Relaxed structures from a DFT study of these cases:
- HfCl4 adsorbed on a full inhibitor layer of methanethiol (bound by MeSH → CH3S* + ½ H2; 6.1 per nm²) on bare Cu(111)
- the reaction [CH3S]* + HfCl4 → Cl* + [CH3S]HfCl3 at a full inhibitor layer of methanethiol (bound by MeSH → CH3S* + ½ H2; 6.1 per nm²) on bare Cu(111)
- HfCl4 adsorbed on a full inhibitor layer of methanethiol (bound by MeSH → CH3S* + ½ H2; 6.1 per nm²), less one molecule per cell, on bare Cu(111)
- the reaction [CH3S]* + HfCl4 → Cl* + [CH3S]HfCl3 at a full inhibitor layer of methanethiol (bound by MeSH → CH3S* + ½ H2; 6.1 per nm²), less one molecule per cell, on bare Cu(111)

They can include metastable forms and reference structures, such as a clean host or a free molecule. Learned potentials proposed many of the starting structures, and made any amorphous part.

A slab (C9Cu108H27S9), relaxed in r2SCAN+rVV10 with the first 54 atoms held:
153
Lattice="13.0813 0 0 -6.5407 11.3288 0 0 0 25" pbc="T T F"
Cu 2.907 0 6
Cu 7.267 0 6
Cu 11.628 0 6
Cu 0.727 1.259 6
Cu 5.087 1.259 6
Cu 9.448 1.259 6
Cu -1.454 2.518 6
Cu 2.907 2.518 6
Cu 7.267 2.518 6
Cu 0.727 3.776 6
Cu 5.087 3.776 6
Cu 9.448 3.776 6
Cu -1.454 5.035 6
Cu 2.907 5.035 6
Cu 7.267 5.035 6
Cu -3.634 6.294 6
Cu 0.727 6.294 6
Cu 5.087 6.294 6
Cu -1.454 7.553 6
Cu 2.907 7.553 6
Cu 7.267 7.553 6
Cu -3.634 8.811 6
Cu 0.727 8.811 6
Cu 5.087 8.811 6
Cu -5.814 10.07 6
Cu -1.453 10.07 6
Cu 2.907 10.07 6
Cu 1.454 0 8.056
Cu 5.814 0 8.056
Cu 10.174 0 8.056
Cu -0.727 1.259 8.056
Cu 3.634 1.259 8.056
Cu 7.994 1.259 8.056
Cu 1.454 2.518 8.056
Cu 5.814 2.518 8.056
Cu 10.174 2.518 8.056
Cu -0.727 3.776 8.056
Cu 3.634 3.776 8.056
Cu 7.994 3.776 8.056
Cu -2.907 5.035 8.056
Cu 1.454 5.035 8.056
Cu 5.814 5.035 8.056
Cu -0.727 6.294 8.056
Cu 3.634 6.294 8.056
Cu 7.994 6.294 8.056
Cu -2.907 7.553 8.056
Cu 1.454 7.553 8.056
Cu 5.814 7.553 8.056
Cu -5.087 8.811 8.056
Cu -0.727 8.811 8.056
Cu 3.634 8.811 8.056
Cu -2.907 10.07 8.056
Cu 1.454 10.07 8.056
Cu 5.814 10.07 8.056
Cu 6.525 1.238 10.117
Cu 2.185 1.262 10.1
Cu 10.886 1.25 10.136
Cu -0.013 2.506 10.084
Cu 4.366 2.517 10.079
Cu 8.725 2.498 10.082
Cu 2.164 3.767 10.119
Cu 6.529 3.77 10.11
Cu 10.885 3.77 10.131
Cu -0.015 5.026 10.137
Cu 4.365 5.038 10.1
Cu 8.705 5.014 10.117
Cu -2.176 6.274 10.082
Cu 2.168 6.283 10.084
Cu 6.546 6.293 10.079
Cu -0.015 7.546 10.131
Cu 4.344 7.543 10.119
Cu 8.709 7.546 10.11
Cu -2.196 8.79 10.117
Cu 2.165 8.803 10.137
Cu 6.545 8.814 10.1
Cu -4.355 10.07 10.079
Cu 0.004 10.05 10.082
Cu 4.348 10.059 10.084
Cu -2.192 11.323 10.109
Cu 2.165 11.322 10.131
Cu 6.525 11.32 10.119
Cu 0.777 1.23 12.101
Cu 2.946 2.52 12.144
Cu 7.257 2.502 12.091
Cu 11.602 2.514 12.144
Cu 2.956 5.006 12.101
Cu 0.702 6.289 12.145
Cu 5.125 6.296 12.145
Cu 9.438 6.279 12.091
Cu 5.136 8.782 12.101
Cu -5.776 10.072 12.144
Cu -1.464 10.055 12.09
Cu 2.883 10.066 12.145
Cu 2.913 0.024 12.161
Cu 7.207 0.018 12.172
Cu 5.066 1.217 12.157
Cu 9.399 1.237 12.195
Cu 0.746 3.765 12.174
Cu 5.093 3.8 12.161
Cu 9.387 3.795 12.172
Cu -1.503 5.014 12.195
Cu 7.246 4.994 12.158
Cu 2.927 7.542 12.175
Cu -1.514 7.572 12.172
Cu 7.273 7.576 12.161
Cu -3.655 8.77 12.158
Cu 0.678 8.79 12.196
Cu 5.107 11.319 12.174
S -0.073 2.502 13.905
S 2.109 6.279 13.906
S 4.292 10.058 13.906
S 4.509 2.526 13.972
S 9.323 2.562 14.049
S -1.578 6.338 14.048
S 6.688 6.302 13.972
S -4.214 10.08 13.972
S 0.604 10.113 14.049
H 7.25 1.654 14.945
H 7.227 3.438 14.934
H 9.432 5.429 14.948
H -3.676 7.213 14.931
H -1.468 9.203 14.943
H -1.494 10.988 14.932
H 2.524 1.731 15.125
C 7.836 2.555 15.125
H 2.59 3.516 15.084
H 4.703 5.506 15.123
C -3.065 6.332 15.124
H 4.77 7.291 15.085
H 6.887 9.284 15.13
C -0.884 10.105 15.123
H -6.133 11.07 15.082
C 3.167 2.604 15.231
C 5.347 6.378 15.231
C -5.554 10.159 15.232
H 11.053 0.651 15.367
H 0.151 4.429 15.361
H 2.326 8.203 15.366
C -0.327 3.456 15.455
C 1.848 7.229 15.457
C 4.028 11.009 15.455
H -1.401 3.575 15.597
H 0.774 7.348 15.596
H 2.954 11.132 15.59
H 3.651 2.608 16.208
H 8.196 2.566 16.154
H -2.705 6.347 16.154
H 5.831 6.382 16.208
H -0.525 10.117 16.153
H -5.068 10.169 16.208
H 0.11 2.878 16.269
H 2.283 6.651 16.271
H 4.457 10.428 16.272

A slab (C9Cu108H27S9), relaxed in r2SCAN+rVV10 with the first 54 atoms held:
153
Lattice="13.0813 0 0 -6.5407 11.3288 0 0 0 25" pbc="T T F"
Cu 2.907 0 6
Cu 7.267 0 6
Cu 11.628 0 6
Cu 0.727 1.259 6
Cu 5.087 1.259 6
Cu 9.448 1.259 6
Cu -1.454 2.518 6
Cu 2.907 2.518 6
Cu 7.267 2.518 6
Cu 0.727 3.776 6
Cu 5.087 3.776 6
Cu 9.448 3.776 6
Cu -1.454 5.035 6
Cu 2.907 5.035 6
Cu 7.267 5.035 6
Cu -3.634 6.294 6
Cu 0.727 6.294 6
Cu 5.087 6.294 6
Cu -1.454 7.553 6
Cu 2.907 7.553 6
Cu 7.267 7.553 6
Cu -3.634 8.811 6
Cu 0.727 8.811 6
Cu 5.087 8.811 6
Cu -5.814 10.07 6
Cu -1.453 10.07 6
Cu 2.907 10.07 6
Cu 1.454 0 8.056
Cu 5.814 0 8.056
Cu 10.174 0 8.056
Cu -0.727 1.259 8.056
Cu 3.634 1.259 8.056
Cu 7.994 1.259 8.056
Cu 1.454 2.518 8.056
Cu 5.814 2.518 8.056
Cu 10.174 2.518 8.056
Cu -0.727 3.776 8.056
Cu 3.634 3.776 8.056
Cu 7.994 3.776 8.056
Cu -2.907 5.035 8.056
Cu 1.454 5.035 8.056
Cu 5.814 5.035 8.056
Cu -0.727 6.294 8.056
Cu 3.634 6.294 8.056
Cu 7.994 6.294 8.056
Cu -2.907 7.553 8.056
Cu 1.454 7.553 8.056
Cu 5.814 7.553 8.056
Cu -5.087 8.811 8.056
Cu -0.727 8.811 8.056
Cu 3.634 8.811 8.056
Cu -2.907 10.07 8.056
Cu 1.454 10.07 8.056
Cu 5.814 10.07 8.056
Cu 13.063 0.004 10.134
Cu 2.169 1.24 10.122
Cu 10.881 1.241 10.105
Cu 6.537 1.257 10.094
Cu -0.005 2.504 10.081
Cu 4.35 2.498 10.086
Cu 8.723 2.51 10.079
Cu 2.16 3.754 10.148
Cu 6.533 3.773 10.133
Cu 10.884 3.788 10.116
Cu -0.004 5.006 10.095
Cu 4.35 5.021 10.118
Cu 8.706 5.038 10.111
Cu -2.193 6.296 10.095
Cu 2.168 6.268 10.091
Cu 6.522 6.287 10.094
Cu -0.003 7.537 10.119
Cu 4.352 7.541 10.074
Cu -4.356 7.561 10.092
Cu -2.179 8.8 10.129
Cu 6.541 8.804 10.139
Cu -4.38 10.058 10.084
Cu -0.003 10.052 10.087
Cu 4.357 10.054 10.084
Cu -2.193 11.302 10.116
Cu 2.181 11.303 10.104
Cu 2.17 8.789 10.151
Cu 7.295 0.008 12.09
Cu 5.128 1.181 12.108
Cu 7.297 2.508 12.142
Cu 11.591 2.521 12.075
Cu 5.092 3.784 12.146
Cu 9.425 3.837 12.149
Cu -1.489 5.022 12.134
Cu -3.63 6.341 12.139
Cu 0.747 6.254 12.119
Cu 5.102 6.314 12.143
Cu 2.91 7.506 12.139
Cu 7.286 7.561 12.142
Cu 5.095 8.764 12.11
Cu -3.653 11.29 12.149
Cu 11.594 0.041 12.172
Cu 0.686 1.25 12.181
Cu 9.423 1.213 12.154
Cu 2.9 2.468 12.162
Cu 0.641 3.762 12.196
Cu 2.829 4.967 12.172
Cu 7.198 5.028 12.167
Cu -1.491 7.562 12.169
Cu -3.591 8.826 12.15
Cu 0.743 8.77 12.199
Cu 2.915 10.026 12.171
Cu -1.428 10.056 12.177
Cu 7.217 10.095 12.17
S 4.408 2.521 13.862
S 3.604 6.16 13.934
S -0.798 6.276 13.904
S 8.935 2.543 13.953
S 7.9 6.196 13.965
S -4.437 9.924 13.966
S -0.029 9.999 13.982
S 4.37 10.14 13.951
S 0.735 2.471 14.078
H 11.473 2.358 14.83
H 1.872 7.637 14.824
H 6.392 7.951 14.8
H -2.636 5.091 14.981
H -2.709 11.251 15.046
H 6.967 1.736 15.127
H 7.04 3.524 15.088
H -1.817 8.827 15.15
H 2.226 0.685 15.178
H 12.39 0.875 15.182
C -0.652 1.964 15.172
C 7.612 2.608 15.228
C 6.919 7.104 15.235
C 2.767 7.164 15.227
C -3.766 11.073 15.234
H 9.779 0.471 15.295
C -1.662 5.455 15.304
H 2.384 10.239 15.346
C -0.842 9.218 15.44
C 3.361 10.721 15.377
C 3.973 3.166 15.521
H 2.943 3.517 15.492
H -1.032 4.631 15.632
H 3.474 7.92 15.563
H 6.205 6.401 15.664
H 4.65 3.984 15.761
H -0.208 8.408 15.797
H 2.505 6.491 16.044
H 7.622 7.451 15.991
H -1.774 6.189 16.102
H -0.43 2.341 16.172
H 4.082 2.351 16.235
H 8.106 2.613 16.199
H -0.945 9.984 16.207
H -3.912 10.594 16.203
H 3.9 10.459 16.286

A slab (C8ClCu108H24S8), relaxed in r2SCAN+rVV10 with the first 54 atoms held:
149
Lattice="13.0813 0 0 -6.5407 11.3288 0 0 0 27.5" pbc="T T F"
Cu 2.907 0 6
Cu 7.267 0 6
Cu 11.628 0 6
Cu 0.727 1.259 6
Cu 5.087 1.259 6
Cu 9.448 1.259 6
Cu -1.454 2.518 6
Cu 2.907 2.518 6
Cu 7.267 2.518 6
Cu 0.727 3.776 6
Cu 5.087 3.776 6
Cu 9.448 3.776 6
Cu -1.454 5.035 6
Cu 2.907 5.035 6
Cu 7.267 5.035 6
Cu -3.634 6.294 6
Cu 0.727 6.294 6
Cu 5.087 6.294 6
Cu -1.454 7.553 6
Cu 2.907 7.553 6
Cu 7.267 7.553 6
Cu -3.634 8.811 6
Cu 0.727 8.811 6
Cu 5.087 8.811 6
Cu -5.814 10.07 6
Cu -1.453 10.07 6
Cu 2.907 10.07 6
Cu 1.454 0 8.055
Cu 5.814 0 8.055
Cu 10.174 0 8.055
Cu -0.727 1.259 8.055
Cu 3.634 1.259 8.055
Cu 7.994 1.259 8.055
Cu 1.454 2.518 8.055
Cu 5.814 2.518 8.055
Cu 10.174 2.518 8.055
Cu -0.727 3.776 8.055
Cu 3.634 3.776 8.055
Cu 7.994 3.776 8.055
Cu -2.907 5.035 8.055
Cu 1.454 5.035 8.055
Cu 5.814 5.035 8.055
Cu -0.727 6.294 8.055
Cu 3.634 6.294 8.055
Cu 7.994 6.294 8.055
Cu -2.907 7.553 8.055
Cu 1.454 7.553 8.055
Cu 5.814 7.553 8.055
Cu -5.087 8.811 8.055
Cu -0.727 8.811 8.055
Cu 3.634 8.811 8.055
Cu -2.907 10.07 8.055
Cu 1.454 10.07 8.055
Cu 5.814 10.07 8.055
Cu 13.074 0.004 10.115
Cu 2.18 1.231 10.096
Cu 6.531 1.247 10.126
Cu 10.889 1.252 10.092
Cu -0.026 2.511 10.095
Cu 4.331 2.504 10.103
Cu 8.703 2.511 10.106
Cu -2.186 3.785 10.091
Cu 2.172 3.758 10.122
Cu 6.532 3.78 10.103
Cu 0.011 5.018 10.105
Cu 4.351 5.013 10.126
Cu 8.711 5.03 10.121
Cu -2.206 6.294 10.097
Cu 2.151 6.281 10.105
Cu 6.523 6.283 10.091
Cu 4.351 7.541 10.073
Cu -4.353 7.556 10.093
Cu 0.007 7.555 10.127
Cu -2.174 8.779 10.113
Cu 2.186 8.803 10.146
Cu 6.543 8.801 10.13
Cu -4.377 10.048 10.085
Cu 0.003 10.061 10.08
Cu 4.359 10.058 10.092
Cu -2.196 11.326 10.107
Cu 2.177 11.319 10.138
Cu 11.64 0.076 12.132
Cu 0.711 1.288 12.13
Cu 9.416 1.252 12.141
Cu 7.294 2.554 12.135
Cu 11.598 2.553 12.124
Cu 5.045 3.742 12.146
Cu 9.44 3.828 12.121
Cu 2.831 4.968 12.141
Cu -1.47 5.07 12.092
Cu 5.122 6.298 12.125
Cu 2.908 7.514 12.137
Cu 7.302 7.541 12.127
Cu 5.122 8.729 12.113
Cu -1.442 10.059 12.071
Cu 7.237 0.022 12.17
Cu 4.987 1.19 12.155
Cu 2.876 2.453 12.179
Cu 0.642 3.774 12.171
Cu 7.204 5.025 12.158
Cu -3.624 6.333 12.182
Cu 0.723 6.265 12.188
Cu -1.475 7.558 12.191
Cu -3.581 8.799 12.156
Cu 0.735 8.811 12.175
Cu 2.967 10.053 12.186
Cu 7.214 10.092 12.162
Cu -3.666 11.281 12.159
S 5.828 2.4 13.878
S 3.679 6.125 13.882
S -4.382 9.997 13.94
S 4.529 10.137 13.882
Cl 10.005 2.563 14.036
S 1.484 2.824 14.04
S 8.092 5.952 14.005
S 0.948 10.11 14.029
S -0.483 6.739 14.054
H 0.379 0.731 14.728
H 6.34 7.547 14.668
H -1.321 9.507 14.671
H -0.784 4.448 14.808
H -2.315 5.368 14.904
H 2.29 7.851 14.932
H -0.629 2.161 15.033
C 0.384 1.765 15.077
C -1.238 5.404 15.062
C -0.546 10.151 15.086
H -0.889 11.183 15.149
H 3.069 0.586 15.155
C 7.2 7.082 15.152
C 5.285 3.375 15.335
H 4.2 3.473 15.309
H 5.756 4.354 15.28
C 2.98 7.086 15.286
H 9.927 0.308 15.391
C -3.788 10.908 15.427
H 7.898 7.853 15.476
C 3.982 10.737 15.526
H 3.82 7.538 15.813
H 2.46 6.377 15.93
H -2.959 10.349 15.853
H 6.874 6.479 16
H 3.385 9.957 15.995
H 0.765 1.819 16.097
H -1.024 5.646 16.103
H -0.258 9.781 16.071
H -4.611 10.945 16.137
H 4.875 10.948 16.114
H 5.612 2.838 16.225

A slab (C8Cl4Cu108H24HfS8), relaxed in r2SCAN+rVV10 with the first 54 atoms held:
153
Lattice="13.0813 0 0 -6.5407 11.3288 0 0 0 25" pbc="T T F"
Cu 2.907 0 6
Cu 7.267 0 6
Cu 11.628 0 6
Cu 0.727 1.259 6
Cu 5.087 1.259 6
Cu 9.448 1.259 6
Cu -1.454 2.518 6
Cu 2.907 2.518 6
Cu 7.267 2.518 6
Cu 0.727 3.776 6
Cu 5.087 3.776 6
Cu 9.448 3.776 6
Cu -1.454 5.035 6
Cu 2.907 5.035 6
Cu 7.267 5.035 6
Cu -3.634 6.294 6
Cu 0.727 6.294 6
Cu 5.087 6.294 6
Cu -1.454 7.553 6
Cu 2.907 7.553 6
Cu 7.267 7.553 6
Cu -3.634 8.811 6
Cu 0.727 8.811 6
Cu 5.087 8.811 6
Cu -5.814 10.07 6
Cu -1.453 10.07 6
Cu 2.907 10.07 6
Cu 1.454 0 8.056
Cu 5.814 0 8.056
Cu 10.174 0 8.056
Cu -0.727 1.259 8.056
Cu 3.634 1.259 8.056
Cu 7.994 1.259 8.056
Cu 1.454 2.518 8.056
Cu 5.814 2.518 8.056
Cu 10.174 2.518 8.056
Cu -0.727 3.776 8.056
Cu 3.634 3.776 8.056
Cu 7.994 3.776 8.056
Cu -2.907 5.035 8.056
Cu 1.454 5.035 8.056
Cu 5.814 5.035 8.056
Cu -0.727 6.294 8.056
Cu 3.634 6.294 8.056
Cu 7.994 6.294 8.056
Cu -2.907 7.553 8.056
Cu 1.454 7.553 8.056
Cu 5.814 7.553 8.056
Cu -5.087 8.811 8.056
Cu -0.727 8.811 8.056
Cu 3.634 8.811 8.056
Cu -2.907 10.07 8.056
Cu 1.454 10.07 8.056
Cu 5.814 10.07 8.056
Cu 10.898 1.239 10.115
Cu 6.53 1.272 10.086
Cu -0.003 2.504 10.083
Cu 4.341 2.507 10.084
Cu 8.724 2.509 10.094
Cu 2.162 3.747 10.11
Cu -2.183 3.789 10.141
Cu 6.526 3.758 10.119
Cu -0.001 5.021 10.131
Cu 4.372 5.028 10.099
Cu 8.72 5.016 10.081
Cu -2.172 6.283 10.076
Cu 2.184 6.28 10.072
Cu 6.546 6.279 10.088
Cu -0.008 7.548 10.128
Cu 4.361 7.544 10.116
Cu 8.71 7.567 10.109
Cu -2.185 8.791 10.146
Cu 2.161 8.808 10.122
Cu 6.543 8.806 10.123
Cu 4.355 10.039 10.088
Cu -4.378 10.059 10.089
Cu -0.02 10.056 10.072
Cu -2.192 11.292 10.122
Cu 2.176 11.318 10.076
Cu 6.528 11.323 10.141
Cu 2.164 1.252 10.15
Cu 7.248 0.01 12.043
Cu 9.439 6.287 12.041
Cu 5.088 1.197 12.09
Cu 9.441 1.224 12.125
Cu 11.619 2.497 12.104
Cu 2.908 5.009 12.066
Cu 7.303 4.99 12.102
Cu 0.763 6.294 12.108
Cu 5.047 6.267 12.149
Cu 2.906 7.554 12.114
Cu 2.827 10.099 12.126
Cu -3.646 11.292 12.143
Cu 0.665 1.23 12.207
Cu 2.907 2.492 12.196
Cu 7.256 2.48 12.179
Cu 0.704 3.786 12.171
Cu 5.102 3.769 12.159
Cu 9.471 3.81 12.184
Cu -1.449 5.03 12.209
Cu -1.48 7.512 12.178
Cu 7.291 7.534 12.167
Cu -3.6 8.795 12.184
Cu 0.718 8.838 12.165
Cu 5.131 8.774 12.158
Cu -5.825 10.099 12.18
Cu -1.446 10.058 12.216
Cu 5.038 11.297 12.186
S 6.413 6.38 13.922
S 4.215 9.887 13.897
S 0.628 2.549 14.046
S 8.686 2.632 13.953
S 4.35 2.669 13.967
S -4.568 9.678 14.024
S -1.48 6.327 14.179
S -0.241 9.499 14.172
Cl 1.918 6.541 14.27
H 6.491 0.535 14.568
H 9.381 5.497 14.583
H 11.351 2.243 14.658
H 2.321 0.544 15.025
H -2.701 10.926 14.957
H 1.46 11.009 15.026
C -0.868 2.747 15.091
H 7.162 4.116 15.125
C -3.057 6.206 15.105
C 0.372 10.983 15.053
H -1.07 3.812 15.193
H 4.312 4.774 15.167
H -3.526 7.187 15.154
C -3.77 10.889 15.157
H 5.887 11.06 15.207
C 3.871 3.794 15.342
C 7.729 3.228 15.405
H 2.786 3.863 15.379
C 5.917 7.298 15.437
H 4.846 7.492 15.405
C 4.856 10.752 15.384
H 6.48 8.229 15.468
H 10.76 0.284 15.58
H 7.054 2.433 15.719
Hf 0.185 7.495 15.92
H -0.633 2.322 16.067
H -2.824 5.841 16.105
H 0.02 10.914 16.082
H 8.441 3.454 16.197
H 4.793 10.048 16.212
H -3.94 10.52 16.167
H 4.257 3.359 16.263
H 6.169 6.67 16.291
Cl 1.984 8.691 16.875
Cl 0.28 5.483 17.149
Cl -1.581 8.471 17.145

A slab (C8Cl4Cu108H24HfS8), relaxed in r2SCAN+rVV10 with the first 54 atoms held:
153
Lattice="13.0813 0 0 -6.5407 11.3288 0 0 0 25" pbc="T T F"
Cu 2.907 0 6
Cu 7.267 0 6
Cu 11.628 0 6
Cu 0.727 1.259 6
Cu 5.087 1.259 6
Cu 9.448 1.259 6
Cu -1.454 2.518 6
Cu 2.907 2.518 6
Cu 7.267 2.518 6
Cu 0.727 3.776 6
Cu 5.087 3.776 6
Cu 9.448 3.776 6
Cu -1.454 5.035 6
Cu 2.907 5.035 6
Cu 7.267 5.035 6
Cu -3.634 6.294 6
Cu 0.727 6.294 6
Cu 5.087 6.294 6
Cu -1.454 7.553 6
Cu 2.907 7.553 6
Cu 7.267 7.553 6
Cu -3.634 8.811 6
Cu 0.727 8.811 6
Cu 5.087 8.811 6
Cu -5.814 10.07 6
Cu -1.453 10.07 6
Cu 2.907 10.07 6
Cu 1.454 0 8.056
Cu 5.814 0 8.056
Cu 10.174 0 8.056
Cu -0.727 1.259 8.056
Cu 3.634 1.259 8.056
Cu 7.994 1.259 8.056
Cu 1.454 2.518 8.056
Cu 5.814 2.518 8.056
Cu 10.174 2.518 8.056
Cu -0.727 3.776 8.056
Cu 3.634 3.776 8.056
Cu 7.994 3.776 8.056
Cu -2.907 5.035 8.056
Cu 1.454 5.035 8.056
Cu 5.814 5.035 8.056
Cu -0.727 6.294 8.056
Cu 3.634 6.294 8.056
Cu 7.994 6.294 8.056
Cu -2.907 7.553 8.056
Cu 1.454 7.553 8.056
Cu 5.814 7.553 8.056
Cu -5.087 8.811 8.056
Cu -0.727 8.811 8.056
Cu 3.634 8.811 8.056
Cu -2.907 10.07 8.056
Cu 1.454 10.07 8.056
Cu 5.814 10.07 8.056
Cu 6.536 1.238 10.121
Cu 2.182 1.252 10.09
Cu 10.887 1.271 10.131
Cu -0.019 2.506 10.075
Cu 4.356 2.523 10.08
Cu 8.707 2.51 10.086
Cu -2.179 3.774 10.139
Cu 2.162 3.752 10.123
Cu 6.532 3.758 10.142
Cu -0.006 5.015 10.134
Cu 4.356 5.016 10.111
Cu 8.705 4.997 10.109
Cu -2.172 6.28 10.075
Cu 2.18 6.286 10.072
Cu 6.54 6.284 10.089
Cu -0.002 7.543 10.134
Cu 4.369 7.534 10.099
Cu 8.719 7.547 10.081
Cu -2.186 8.773 10.139
Cu 2.163 8.818 10.108
Cu 6.526 8.802 10.12
Cu -4.365 10.053 10.092
Cu 0 10.061 10.084
Cu 4.343 10.058 10.083
Cu -2.191 11.313 10.099
Cu 6.531 11.293 10.09
Cu 2.171 11.316 10.155
Cu 0.721 1.228 12.049
Cu 9.437 6.276 12.042
Cu 2.909 0.012 12.126
Cu 11.633 0.042 12.096
Cu 5.043 1.253 12.11
Cu 2.89 5.028 12.103
Cu 0.757 6.274 12.118
Cu 5.033 6.275 12.141
Cu 2.905 7.559 12.067
Cu 7.31 7.568 12.107
Cu -1.466 10.071 12.099
Cu 7.208 0.006 12.212
Cu 9.426 1.287 12.164
Cu -1.443 2.511 12.217
Cu 2.871 2.461 12.16
Cu 7.229 2.46 12.167
Cu 0.73 3.724 12.169
Cu 5.103 3.751 12.189
Cu 9.486 3.781 12.167
Cu 7.277 5.02 12.17
Cu -1.478 5.062 12.181
Cu -1.456 7.543 12.211
Cu -3.614 8.759 12.182
Cu 0.7 8.784 12.17
Cu 5.101 8.785 12.153
Cu 2.913 10.075 12.195
Cu 7.258 10.078 12.179
S 6.418 6.231 13.897
S 8.564 2.794 13.977
S 3.965 3.06 14.006
S -4.393 9.943 13.957
S 4.375 9.91 13.953
S 0.678 10.014 14.05
S -0.251 3.075 14.165
S -1.533 6.258 14.185
Cl 1.83 6.092 14.304
H -0.019 0.714 14.563
H -3.766 7.061 14.577
H -1.705 10.249 14.604
H 5.682 1.517 14.817
H 1.468 1.602 15.037
H 8.882 0.661 15.098
C 0.379 1.604 15.052
H 10.395 1.622 15.054
C 4.683 1.81 15.143
H 9.505 5.368 15.137
C -3.118 6.355 15.097
H 7.174 8.465 15.144
C -0.82 9.848 15.095
H 4.024 0.944 15.177
C 9.318 1.653 15.209
H 4.342 7.81 15.159
H -0.961 8.792 15.312
C 3.907 8.792 15.339
H 6.599 4.37 15.43
H 2.821 8.729 15.387
C -5.342 9.356 15.417
C 6.087 5.331 15.467
H 5.011 5.191 15.566
H 7.062 10.15 15.728
Hf 0.125 5.091 15.936
H -0.628 10.394 16.019
H 0.015 1.664 16.078
H 4.729 2.277 16.127
H -2.897 6.714 16.103
H 9.097 2.07 16.19
H -4.626 9.137 16.209
H 6.474 5.945 16.279
H 4.305 9.228 16.253
Cl 1.908 3.912 16.927
Cl -1.658 4.07 17.105
Cl 0.157 7.074 17.21

A slab (C8Cl4Cu108H24HfS8), relaxed in r2SCAN+rVV10 with the first 54 atoms held:
153
Lattice="13.0813 0 0 -6.5407 11.3288 0 0 0 25" pbc="T T F"
Cu 2.907 0 6
Cu 7.267 0 6
Cu 11.628 0 6
Cu 0.727 1.259 6
Cu 5.087 1.259 6
Cu 9.448 1.259 6
Cu -1.454 2.518 6
Cu 2.907 2.518 6
Cu 7.267 2.518 6
Cu 0.727 3.776 6
Cu 5.087 3.776 6
Cu 9.448 3.776 6
Cu -1.454 5.035 6
Cu 2.907 5.035 6
Cu 7.267 5.035 6
Cu -3.634 6.294 6
Cu 0.727 6.294 6
Cu 5.087 6.294 6
Cu -1.454 7.553 6
Cu 2.907 7.553 6
Cu 7.267 7.553 6
Cu -3.634 8.811 6
Cu 0.727 8.811 6
Cu 5.087 8.811 6
Cu -5.814 10.07 6
Cu -1.453 10.07 6
Cu 2.907 10.07 6
Cu 1.454 0 8.056
Cu 5.814 0 8.056
Cu 10.174 0 8.056
Cu -0.727 1.259 8.056
Cu 3.634 1.259 8.056
Cu 7.994 1.259 8.056
Cu 1.454 2.518 8.056
Cu 5.814 2.518 8.056
Cu 10.174 2.518 8.056
Cu -0.727 3.776 8.056
Cu 3.634 3.776 8.056
Cu 7.994 3.776 8.056
Cu -2.907 5.035 8.056
Cu 1.454 5.035 8.056
Cu 5.814 5.035 8.056
Cu -0.727 6.294 8.056
Cu 3.634 6.294 8.056
Cu 7.994 6.294 8.056
Cu -2.907 7.553 8.056
Cu 1.454 7.553 8.056
Cu 5.814 7.553 8.056
Cu -5.087 8.811 8.056
Cu -0.727 8.811 8.056
Cu 3.634 8.811 8.056
Cu -2.907 10.07 8.056
Cu 1.454 10.07 8.056
Cu 5.814 10.07 8.056
Cu 6.538 1.241 10.122
Cu 2.182 1.253 10.086
Cu 10.889 1.273 10.124
Cu -0.018 2.508 10.072
Cu 4.357 2.524 10.077
Cu 8.707 2.51 10.081
Cu -2.181 3.776 10.14
Cu 2.162 3.754 10.122
Cu 6.533 3.759 10.14
Cu -0.006 5.016 10.131
Cu 4.356 5.017 10.112
Cu 8.705 4.998 10.106
Cu -2.172 6.281 10.073
Cu 2.18 6.286 10.07
Cu 6.54 6.284 10.087
Cu -0.002 7.544 10.13
Cu 4.37 7.535 10.098
Cu 8.719 7.548 10.079
Cu -2.185 8.775 10.137
Cu 2.164 8.818 10.105
Cu 6.527 8.803 10.119
Cu -4.363 10.053 10.088
Cu 0 10.061 10.079
Cu 4.343 10.058 10.08
Cu -2.19 11.316 10.098
Cu 6.534 11.294 10.085
Cu 2.169 11.314 10.151
Cu 0.72 1.229 12.045
Cu 9.438 6.276 12.039
Cu 2.908 0.013 12.119
Cu 11.635 0.039 12.085
Cu 5.045 1.258 12.111
Cu 9.431 1.28 12.148
Cu 2.89 5.028 12.104
Cu 0.755 6.274 12.112
Cu 5.034 6.277 12.143
Cu 2.907 7.561 12.061
Cu 7.31 7.568 12.103
Cu -1.464 10.073 12.096
Cu 7.208 0.009 12.207
Cu -1.445 2.51 12.211
Cu 2.869 2.462 12.153
Cu 7.239 2.462 12.167
Cu 0.726 3.723 12.164
Cu 5.107 3.752 12.184
Cu 9.482 3.776 12.166
Cu 7.276 5.027 12.166
Cu -1.48 5.062 12.18
Cu -1.455 7.544 12.207
Cu -3.615 8.76 12.18
Cu 0.703 8.783 12.164
Cu 5.104 8.789 12.152
Cu -5.819 10.08 12.177
Cu 2.915 10.076 12.195
S 6.422 6.232 13.901
S 8.54 2.838 13.986
S 3.981 3.035 13.995
S -4.387 9.95 13.955
S 4.368 9.894 13.959
S 0.669 10.016 14.039
S -0.261 3.068 14.159
S -1.525 6.266 14.182
Cl 1.839 6.069 14.289
H -0.074 0.705 14.573
H -3.745 7.101 14.576
H -1.726 10.14 14.601
H 5.714 1.531 14.839
C 0.356 1.59 15.046
H 1.444 1.563 15.007
H 10.383 1.606 14.976
H 8.85 0.682 15.066
H 4.064 0.884 15.102
C 4.691 1.775 15.126
H 9.495 5.396 15.112
C -3.112 6.376 15.089
H 4.311 7.776 15.135
C -0.812 9.829 15.105
C 9.314 1.663 15.171
H 7.217 8.442 15.15
C 3.892 8.761 15.33
H 6.638 4.356 15.41
H 2.806 8.715 15.383
H -0.882 8.78 15.388
C -5.356 9.372 15.407
C 6.115 5.31 15.463
H 5.042 5.156 15.569
H 6.995 10.138 15.662
Hf 0.126 5.08 15.928
H -0.649 10.442 15.992
H 0.015 1.668 16.078
H 4.673 2.212 16.125
H -2.89 6.718 16.099
H 9.143 2.072 16.165
H -4.658 9.223 16.23
H 4.302 9.177 16.249
H 6.504 5.917 16.28
Cl 1.895 3.879 16.916
Cl -1.675 4.094 17.096
Cl 0.205 7.058 17.209
